Relaxed crystal structures

Cs8K8Pb15AuCl48 (P1), relaxed in r2SCAN+rVV10:
{"group": "P1", "cell": {"a": 15.679, "b": 15.282, "c": 15.399, "alpha": 91.4, "beta": 59.51, "gamma": 120.19}, "sites": [["Cs", "1a", 0, 0.0028, 0.0028], ["Cs", "1a", -0.0051, 0.0133, 0.5228], ["Cs", "1a", -0.0149, 0.5079, 0.0361], ["Cs", "1a", -0.0065, 0.4906, 0.487], ["Cs", "1a", 0.4908, 0.2648, 0.7783], ["Cs", "1a", 0.4874, 0.2377, 0.2514], ["Cs", "1a", 0.4886, 0.7401, 0.7678], ["Cs", "1a", 0.4896, 0.7561, 0.2683], ["K", "1a", -0.0063, 0.2108, 0.2159], ["K", "1a", -0.0869, 0.221, 0.8124], ["K", "1a", 0.0669, 0.7889, 0.229], ["K", "1a", -0.0069, 0.6974, 0.7091], ["K", "1a", 0.4159, 0.4777, 1.0562], ["K", "1a", 0.4875, 0.4502, 0.4672], ["K", "1a", 0.4897, 0.9372, 0.9679], ["K", "1a", 0.5653, 1.0462, 0.4886], ["Au", "1a", 0.2405, 0.6214, 0.1372], ["Pb", "1a", 0.2402, 0.3789, 0.3893], ["Pb", "1a", 0.2432, 0.6264, 0.6377], ["Pb", "1a", 0.2468, 0.3839, 0.8792], ["Pb", "1a", 0.2438, 0.1251, 0.1358], ["Pb", "1a", 0.2436, 0.8718, 0.3856], ["Pb", "1a", 0.2394, 0.1194, 0.6397], ["Pb", "1a", 0.2392, 0.8687, 0.8872], ["Pb", "1a", 0.7501, 0.8716, 0.8854], ["Pb", "1a", 0.7432, 0.628, 0.1346], ["Pb", "1a", 0.7381, 0.868, 0.391], ["Pb", "1a", 0.7425, 0.6278, 0.6354], ["Pb", "1a", 0.7409, 0.3791, 0.8879], ["Pb", "1a", 0.7371, 0.1236, 0.1421], ["Pb", "1a", 0.739, 0.3816, 0.391], ["Pb", "1a", 0.7446, 0.1275, 0.6391], ["Cl", "1a", 0.2197, 0.2279, 1.0059], ["Cl", "1a", 0.2493, 0.5311, 0.2606], ["Cl", "1a", -0.0073, 0.2351, -0.0183], ["Cl", "1a", -0.0062, -0.0377, 0.2383], ["Cl", "1a", 0.1901, 0.4663, 0.071], ["Cl", "1a", 0.1759, 0.2425, 0.2699], ["Cl", "1a", 0.2676, 0.2432, 0.4748], ["Cl", "1a", 0.2306, 0.5352, 0.803], ["Cl", "1a", -0.0069, 0.2626, 0.5682], ["Cl", "1a", -0.0004, 0.0656, 0.7738], ["Cl", "1a", 0.3213, 0.5198, 0.4912], ["Cl", "1a", 0.3119, 0.3043, 0.7089], ["Cl", "1a", 0.2514, 0.723, 1.0039], ["Cl", "1a", 0.2286, 0.0176, 0.2929], ["Cl", "1a", -0.0066, 0.7648, 0.0647], ["Cl", "1a", -0.0227, 0.5491, 0.2769], ["Cl", "1a", 0.3046, 0.996, 0.0117], ["Cl", "1a", 0.2876, 0.7746, 0.2062], ["Cl", "1a", 0.2117, 0.705, 0.4974], ["Cl", "1a", 0.2533, 0.0306, 0.7916], ["Cl", "1a", -0.0049, 0.7276, 0.4681], ["Cl", "1a", -0.0103, 0.4607, 0.7358], ["Cl", "1a", 0.1702, 0.9384, 0.562], ["Cl", "1a", 0.1683, 0.7398, 0.7712], ["Cl", "1a", 0.773, 0.4867, 0.7157], ["Cl", "1a", 0.7428, 0.7881, 0.0513], ["Cl", "1a", 0.492, 0.5127, 0.8167], ["Cl", "1a", 0.49, 0.3085, 1.0227], ["Cl", "1a", 0.8267, 0.7664, 0.741], ["Cl", "1a", 0.8223, 0.5632, 0.9484], ["Cl", "1a", 0.7049, 0.4567, 0.2533], ["Cl", "1a", 0.7468, 0.7907, 0.5481], ["Cl", "1a", 0.4888, 0.4796, 0.2203], ["Cl", "1a", 0.4844, 0.2056, 0.4862], ["Cl", "1a", 0.6632, 0.6861, 0.3232], ["Cl", "1a", 0.6542, 0.482, 0.5353], ["Cl", "1a", 0.726, 0.9676, 0.7492], ["Cl", "1a", 0.7549, 0.2856, 0.0334], ["Cl", "1a", 0.4933, 0.9716, 0.7322], ["Cl", "1a", 0.5084, 0.7211, 0.9844], ["Cl", "1a", 0.6753, 0.1835, 0.83], ["Cl", "1a", 0.6811, -0.0025, 1.0148], ["Cl", "1a", 0.7651, 0.9877, 0.2289], ["Cl", "1a", 0.7181, 0.266, 0.5524], ["Cl", "1a", 0.4905, 1.0061, 0.32], ["Cl", "1a", 0.4925, 0.805, 0.5282], ["Cl", "1a", 0.8005, 0.2517, 0.2645], ["Cl", "1a", 0.8022, 0.0614, 0.4514]]}
